Relaxed crystal structures

Li2CoTi4O4(AsO4)4 (P1), relaxed in r2SCAN+U:
{"group": "P1", "cell": {"a": 9.922, "b": 9.985, "c": 10.014, "alpha": 97.32, "beta": 116.04, "gamma": 115.51}, "sites": [["Li", "1a", 0, 0, 0], ["Li", "1a", 0.0114, 0.2574, 0.251], ["Li", "1a", 0.5293, 0.2659, 0.7686], ["Li", "1a", 1.0129, 0.7532, 0.7479], ["Co", "1a", 0.5107, 0.005, 0.4991], ["Co", "1a", 0.513, 0.5047, 0.9989], ["Ti", "1a", 0.1694, 0.069, 0.3405], ["Ti", "1a", 0.1726, 0.5723, 0.8339], ["Ti", "1a", 0.3466, 0.6564, 0.4212], ["Ti", "1a", 0.3474, 0.1556, 0.9297], ["Ti", "1a", 0.6725, 0.8515, 0.0735], ["Ti", "1a", 0.6793, 0.3545, 0.5701], ["Ti", "1a", 0.8497, 0.9369, 0.655], ["Ti", "1a", 0.8566, 0.4411, 0.166], ["As", "1a", 0.1345, 0.7543, 0.119], ["As", "1a", 0.1349, 0.2554, 0.6182], ["As", "1a", 0.3857, 0.3787, 0.2461], ["As", "1a", 0.3876, 0.8807, 0.7482], ["As", "1a", 0.6344, 0.629, 0.7493], ["As", "1a", 0.6393, 0.1303, 0.2517], ["As", "1a", 0.8857, 0.752, 0.3772], ["As", "1a", 0.8922, 0.257, 0.8807], ["O", "1a", 0.075, 0.9159, 0.4208], ["O", "1a", 0.0784, 0.4173, 0.9189], ["O", "1a", 0.125, 0.0128, 0.84], ["O", "1a", 0.1248, 0.5116, 0.3263], ["O", "1a", 0.1201, 0.414, 0.653], ["O", "1a", 0.121, 0.9166, 0.152], ["O", "1a", 0.1505, 0.2304, 0.4578], ["O", "1a", 0.1548, 0.7326, 0.9623], ["O", "1a", 0.2009, 0.2219, 0.2181], ["O", "1a", 0.2062, 0.7359, 0.732], ["O", "1a", 0.3177, 0.7912, 0.2881], ["O", "1a", 0.3218, 0.2846, 0.7802], ["O", "1a", 0.3684, 0.8438, 0.5699], ["O", "1a", 0.3715, 0.3438, 0.0688], ["O", "1a", 0.3958, 0.1392, 0.4738], ["O", "1a", 0.406, 0.0589, 0.7971], ["O", "1a", 0.4037, 0.5536, 0.2973], ["O", "1a", 0.3975, 0.6383, 0.961], ["O", "1a", 0.4464, 0.1048, 0.1102], ["O", "1a", 0.4445, 0.6037, 0.6058], ["O", "1a", 0.577, 0.4034, 0.388], ["O", "1a", 0.579, 0.906, 0.8907], ["O", "1a", 0.6173, 0.4518, 0.7003], ["O", "1a", 0.6273, 0.3679, 0.0214], ["O", "1a", 0.627, 0.8732, 0.5334], ["O", "1a", 0.6225, 0.9552, 0.2024], ["O", "1a", 0.6556, 0.1668, 0.4298], ["O", "1a", 0.6542, 0.6646, 0.9278], ["O", "1a", 0.7032, 0.2243, 0.7173], ["O", "1a", 0.7039, 0.7201, 0.2108], ["O", "1a", 0.819, 0.2787, 0.2687], ["O", "1a", 0.8206, 0.7837, 0.7768], ["O", "1a", 0.8714, 0.2773, 0.0372], ["O", "1a", 0.869, 0.7766, 0.5368], ["O", "1a", 0.8981, 0.5914, 0.3422], ["O", "1a", 0.9037, 0.0942, 0.8457], ["O", "1a", 0.8972, 0.9926, 0.1569], ["O", "1a", 0.8987, 0.5009, 0.6681], ["O", "1a", 0.9461, 0.5926, 0.0777], ["O", "1a", 0.9481, 0.0917, 0.5772]]}

Li2CoTi4O4(PO4)4 (P1), relaxed in r2SCAN+U:
{"group": "P1", "cell": {"a": 9.731, "b": 9.76, "c": 9.658, "alpha": 97.34, "beta": 115.56, "gamma": 115.67}, "sites": [["Li", "1a", 0, 0, 0], ["Li", "1a", 0.002, 0.2533, 0.2533], ["Li", "1a", 0.5146, 0.2577, 0.7581], ["Li", "1a", 0.01, 0.7534, 0.749], ["Co", "1a", 0.504, 0.0028, 0.5], ["Co", "1a", 0.5084, 0.5037, 1.0019], ["Ti", "1a", 0.1637, 0.0664, 0.3439], ["Ti", "1a", 0.1672, 0.5695, 0.8376], ["Ti", "1a", 0.34, 0.651, 0.4242], ["Ti", "1a", 0.3419, 0.1512, 0.9328], ["Ti", "1a", 0.667, 0.853, 0.0753], ["Ti", "1a", 0.6759, 0.3571, 0.5707], ["Ti", "1a", 0.8431, 0.936, 0.6545], ["Ti", "1a", 0.8515, 0.4411, 0.1678], ["P", "1a", 0.1293, 0.7542, 0.1245], ["P", "1a", 0.1316, 0.2546, 0.6238], ["P", "1a", 0.3786, 0.3761, 0.2483], ["P", "1a", 0.3824, 0.8808, 0.7524], ["P", "1a", 0.6308, 0.6275, 0.7507], ["P", "1a", 0.6334, 0.1278, 0.252], ["P", "1a", 0.8796, 0.7498, 0.3761], ["P", "1a", 0.8841, 0.2535, 0.879], ["O", "1a", 0.0552, 0.8991, 0.4118], ["O", "1a", 0.0553, 0.3997, 0.9079], ["O", "1a", 0.116, 0.0077, 0.8499], ["O", "1a", 0.1153, 0.5057, 0.3369], ["O", "1a", 0.13, 0.4093, 0.6604], ["O", "1a", 0.1246, 0.9105, 0.1558], ["O", "1a", 0.141, 0.2245, 0.4692], ["O", "1a", 0.1439, 0.7248, 0.9742], ["O", "1a", 0.2115, 0.227, 0.2259], ["O", "1a", 0.2173, 0.7441, 0.7415], ["O", "1a", 0.2964, 0.7836, 0.2824], ["O", "1a", 0.3022, 0.2762, 0.7739], ["O", "1a", 0.3692, 0.8411, 0.5862], ["O", "1a", 0.3702, 0.341, 0.0829], ["O", "1a", 0.394, 0.1417, 0.4891], ["O", "1a", 0.3897, 0.0434, 0.7889], ["O", "1a", 0.3801, 0.5326, 0.2862], ["O", "1a", 0.3957, 0.6402, 0.9749], ["O", "1a", 0.4546, 0.0996, 0.1144], ["O", "1a", 0.4558, 0.6007, 0.6111], ["O", "1a", 0.5557, 0.4038, 0.3865], ["O", "1a", 0.5592, 0.908, 0.8911], ["O", "1a", 0.6263, 0.4669, 0.7133], ["O", "1a", 0.6181, 0.3634, 0.0151], ["O", "1a", 0.6173, 0.868, 0.5231], ["O", "1a", 0.6297, 0.9693, 0.2157], ["O", "1a", 0.6438, 0.166, 0.418], ["O", "1a", 0.6425, 0.6642, 0.9165], ["O", "1a", 0.7121, 0.2276, 0.7256], ["O", "1a", 0.7136, 0.7252, 0.2216], ["O", "1a", 0.7968, 0.2688, 0.265], ["O", "1a", 0.7997, 0.7732, 0.7716], ["O", "1a", 0.871, 0.2818, 0.0305], ["O", "1a", 0.8681, 0.7804, 0.5291], ["O", "1a", 0.8822, 0.5948, 0.3422], ["O", "1a", 0.8867, 0.0968, 0.8446], ["O", "1a", 0.8953, 0.9955, 0.1538], ["O", "1a", 0.8979, 0.5042, 0.6616], ["O", "1a", 0.9553, 0.6069, 0.092], ["O", "1a", 0.9586, 0.1059, 0.5911]]}

La2MnTiO6 (P21/c), relaxed in r2SCAN+U:
{"group": "P2_1/c", "cell": {"a": 5.606, "b": 5.723, "c": 9.736, "beta": 125.04}, "sites": [["La", "4e", 0.259, 0.0447, 0.7492], ["Mn", "2a", 0, 0, 0], ["Ti", "2d", 0.5, 0, 0.5], ["O", "4e", 0.1718, 0.0281, 0.2621], ["O", "4e", 0.2644, 0.6944, 0.0457], ["O", "4e", 0.3576, 0.2181, 0.0502]]}
